Relaxed structures: PbZr0.5Sn0.5O3/PbSnO3 on KTaO3(001)

Each layer is strained to the substrate's lattice, and an alloy is one ordered cell. In a superlattice, the layers' middles were held while the interfaces relaxed.

A superlattice of the two layers (O72Pb24Sn18Zr6), relaxed in r2SCAN:
120
Lattice="5.643 0 0 0 5.643 0 -0.1111 -0.3409 50.3879" pbc="T T T"
O 4.537 3.946 0
O 3.971 1.129 0.14
Pb 0.068 2.86 2.061
O 2.641 2.952 2.076
O 0.196 5.479 2.077
Pb 2.774 5.573 2.093
O 4.508 1.651 4.035
O 3.948 4.486 4.122
O 1.689 1.104 4.205
Sn 2.825 2.792 4.166
Sn 0.002 5.609 4.165
O 1.138 3.925 4.306
Pb 2.879 -0.003 6.248
O 5.438 0.041 6.254
O 3.025 2.681 6.255
Pb 5.583 2.732 6.26
O 1.131 1.624 8.243
O 1.69 4.445 8.243
Sn 2.821 2.756 8.344
Sn 0 5.578 8.344
O 3.953 1.068 8.444
O 4.512 3.889 8.444
Pb 0.062 2.74 10.43
O 2.604 2.74 10.43
O 0.217 5.562 10.43
Pb 2.759 5.562 10.43
O 4.512 1.591 12.415
O 3.953 4.413 12.415
Sn 2.822 2.724 12.516
Sn 0 5.545 12.516
O 1.69 1.035 12.616
O 1.131 3.857 12.616
O 3.039 2.708 14.602
Pb 5.581 2.708 14.602
Pb 2.884 5.529 14.602
O 5.426 5.529 14.602
O 1.139 1.555 16.63
O 1.692 4.379 16.559
Sn 2.826 2.69 16.688
Sn 0.003 5.514 16.688
O 3.962 1.007 16.801
O 4.522 3.818 16.761
Pb 0.056 2.727 18.761
O 2.628 2.811 18.775
O 0.197 5.368 18.776
Pb 2.761 5.44 18.788
O 4.506 1.533 20.714
O 3.939 4.355 20.84
O 1.698 0.957 20.888
Sn 2.813 2.658 20.863
Sn -0.009 5.485 20.861
O 1.128 3.794 21.009
Pb 2.847 -0.12 22.923
O 5.477 -0.037 22.933
O 3.002 2.483 22.946
Pb 5.562 2.594 22.958
O 1.683 4.312 24.907
O 1.116 1.522 25.05
Sn 2.798 2.634 25.059
O 4.489 3.738 25.073
Zr -0.021 5.451 25.06
O 3.922 0.958 25.205
Pb 0.023 2.671 27.145
O 2.632 2.779 27.157
O 0.138 5.283 27.181
Pb 2.742 5.383 27.187
O 4.499 1.471 29.121
O 1.665 0.883 29.286
Zr 2.789 2.605 29.279
O 3.914 4.328 29.27
Sn -0.033 5.427 29.279
O 1.08 3.741 29.435
Pb 2.835 -0.174 31.367
O 5.441 -0.069 31.377
O 2.948 2.434 31.402
Pb 5.555 2.538 31.41
O 1.665 4.265 33.339
O 1.084 1.48 33.492
Sn 2.779 2.58 33.5
O 4.474 3.681 33.509
Zr -0.043 5.402 33.5
O 3.892 0.896 33.662
Pb 0.001 2.624 35.589
O 2.601 2.731 35.599
O 0.118 5.226 35.624
Pb 2.718 5.333 35.633
O 4.47 1.419 37.561
O 1.635 0.835 37.731
Zr 2.762 2.555 37.722
O 3.888 4.276 37.714
Sn -0.06 5.377 37.722
O 1.054 3.692 37.884
Pb 2.806 -0.222 39.811
O 5.405 -0.116 39.82
O 2.923 2.38 39.846
Pb 5.522 2.487 39.855
O 1.636 4.215 41.791
O 1.053 1.43 41.939
Sn 2.749 2.53 41.946
Zr -0.072 5.351 41.947
O 4.446 3.629 41.955
O 3.861 0.843 42.106
Pb -0.025 2.572 44.04
O 2.582 2.674 44.047
O 0.086 5.182 44.072
Pb 2.694 5.285 44.082
O 4.442 1.361 46.025
O 1.604 0.794 46.182
Zr 2.741 2.508 46.171
O 3.872 4.223 46.164
Sn -0.079 5.326 46.172
O 1.038 3.65 46.324
Pb 2.799 -0.278 48.272
O 5.365 -0.155 48.288
O 2.885 2.349 48.3
Pb 5.514 2.432 48.311
O 1.595 4.17 50.226
Sn -0.093 -0.34 50.374
O 1.023 1.362 50.358
Sn 2.73 2.477 50.376
